Relaxed structures: CoAl(110) on N-ended Ta2N(−12−11) (ε-Fe2N structure)

The metal film is strained to fit the substrate, and the learned potential PET-MAD placed it. DFT then relaxed the substrate's upper half and the film's two nearest planes, with the rest of the film rigid.

The substrate's slab alone (24 N and 48 Ta atoms), relaxed in r2SCAN+rVV10:
72
Lattice="-5.7922 7.0747 0 -8.6411 -7.0747 0 0 0 26.6867" pbc="T T F"
N -8.851 -5.278 5.5
N -12.713 -0.562 5.501
N -5.496 -0.562 5.501
N -7.427 1.796 5.5
Ta -8.592 -3.21 5.649
Ta -10.634 -0.716 5.649
Ta -3.417 -0.716 5.649
Ta -7.167 3.865 5.649
Ta -12.475 1.602 5.676
Ta -5.259 1.602 5.676
Ta -5.735 -2.687 5.88
Ta -9.558 1.981 5.88
Ta -2.342 1.981 5.88
Ta -4.311 4.387 5.88
Ta -7.58 -0.298 5.95
Ta -0.363 -0.298 5.95
N -9.099 -1.541 6.813
N -1.882 -1.541 6.813
Ta -8.698 -5.167 7.843
Ta -10.605 -2.775 7.81
Ta -3.389 -2.775 7.81
Ta -12.574 -0.433 7.844
Ta -5.357 -0.433 7.844
Ta -7.274 1.908 7.843
N -5.528 -2.589 7.971
N -9.42 2.165 7.97
N -2.204 2.165 7.97
N -4.104 4.486 7.971
Ta -7.668 -2.338 8.197
Ta -9.597 0.018 8.198
Ta -2.381 0.018 8.198
Ta -11.54 2.368 8.208
Ta -4.323 2.368 8.208
Ta -6.243 4.736 8.197
N -7.217 -5.908 9.18
N -5.792 1.166 9.18
Ta -5.346 -2.418 10.13
Ta -9.217 2.31 10.13
Ta -2 2.31 10.13
Ta -3.922 4.657 10.13
Ta -7.249 -0.027 10.2
Ta -0.033 -0.027 10.2
N -7.47 -2.146 10.374
N -9.37 0.175 10.374
N -2.153 0.175 10.374
N -6.046 4.929 10.374
Ta -7.627 -4.297 10.512
Ta -9.603 -1.954 10.54
Ta -2.386 -1.954 10.54
Ta -11.509 0.445 10.513
Ta -4.293 0.445 10.513
Ta -6.203 2.778 10.512
N -11.124 -3.199 11.489
N -3.907 -3.199 11.489
Ta -5.411 -4.43 12.395
Ta -3.986 2.645 12.395
Ta -7.275 -2.021 12.537
Ta -9.209 0.342 12.537
Ta -1.992 0.342 12.537
Ta -5.85 5.054 12.537
Ta -9.568 -4.039 12.614
Ta -11.64 -1.508 12.614
Ta -4.424 -1.508 12.614
Ta -8.143 3.036 12.614
Ta -7.734 -6.333 12.798
N -7.48 -4.163 12.835
N -11.35 0.563 12.835
N -4.133 0.563 12.835
Ta -6.31 0.742 12.798
N -6.056 2.912 12.835
N -7.737 -0.426 13.645
N -0.52 -0.426 13.645

The strained film alone (36 Al and 36 Co atoms), relaxed in r2SCAN+rVV10:
72
Lattice="-5.7922 7.0747 0 -8.6411 -7.0747 0 0 0 26.6867" pbc="T T F"
Al -9.327 -4.406 15.462
Al -8.05 -2.048 15.462
Al -3.239 -2.048 15.462
Al -11.584 0.31 15.462
Al -6.773 0.31 15.462
Al -1.962 0.31 15.462
Al -10.308 2.668 15.462
Al -5.497 2.668 15.462
Al -4.22 5.027 15.462
Co -6.921 -4.407 15.643
Co -10.455 -2.048 15.643
Co -5.644 -2.048 15.643
Co -13.99 0.31 15.643
Co -9.179 0.31 15.643
Co -4.368 0.31 15.643
Co -7.902 2.668 15.643
Co -3.091 2.668 15.643
Co -6.626 5.026 15.643
Al -7.559 -5.586 17.565
Al -11.094 -3.228 17.565
Co -8.688 -3.228 17.564
Al -6.283 -3.228 17.565
Co -12.223 -0.869 17.564
Al -9.817 -0.869 17.565
Co -7.412 -0.869 17.564
Al -5.006 -0.869 17.565
Co -2.6 -0.869 17.564
Co -10.946 1.489 17.564
Al -8.541 1.489 17.565
Co -6.135 1.489 17.564
Al -3.729 1.489 17.565
Co -1.324 1.489 17.564
Co -9.669 3.847 17.564
Al -7.264 3.847 17.565
Co -4.858 3.847 17.564
Al -5.987 6.205 17.565
Al -9.327 -4.407 19.566
Co -6.921 -4.407 19.566
Co -10.456 -2.048 19.566
Al -8.05 -2.048 19.566
Co -5.645 -2.048 19.566
Al -3.239 -2.048 19.566
Co -13.99 0.31 19.566
Al -11.585 0.31 19.566
Co -9.179 0.31 19.566
Al -6.774 0.31 19.566
Co -4.368 0.31 19.566
Al -1.962 0.31 19.566
Al -10.308 2.668 19.566
Co -7.902 2.668 19.566
Al -5.497 2.668 19.566
Co -3.091 2.668 19.566
Co -6.626 5.026 19.566
Al -4.22 5.026 19.566
Al -7.56 -5.586 21.558
Al -11.094 -3.227 21.558
Co -8.689 -3.227 21.558
Al -6.283 -3.227 21.558
Co -12.223 -0.869 21.558
Al -9.817 -0.869 21.558
Co -7.412 -0.869 21.558
Al -5.006 -0.869 21.558
Co -2.601 -0.869 21.558
Co -10.946 1.489 21.558
Al -8.541 1.489 21.558
Co -6.135 1.489 21.558
Al -3.73 1.489 21.558
Co -1.324 1.489 21.558
Co -9.67 3.847 21.558
Al -7.264 3.847 21.558
Co -4.859 3.847 21.558
Al -5.987 6.205 21.558
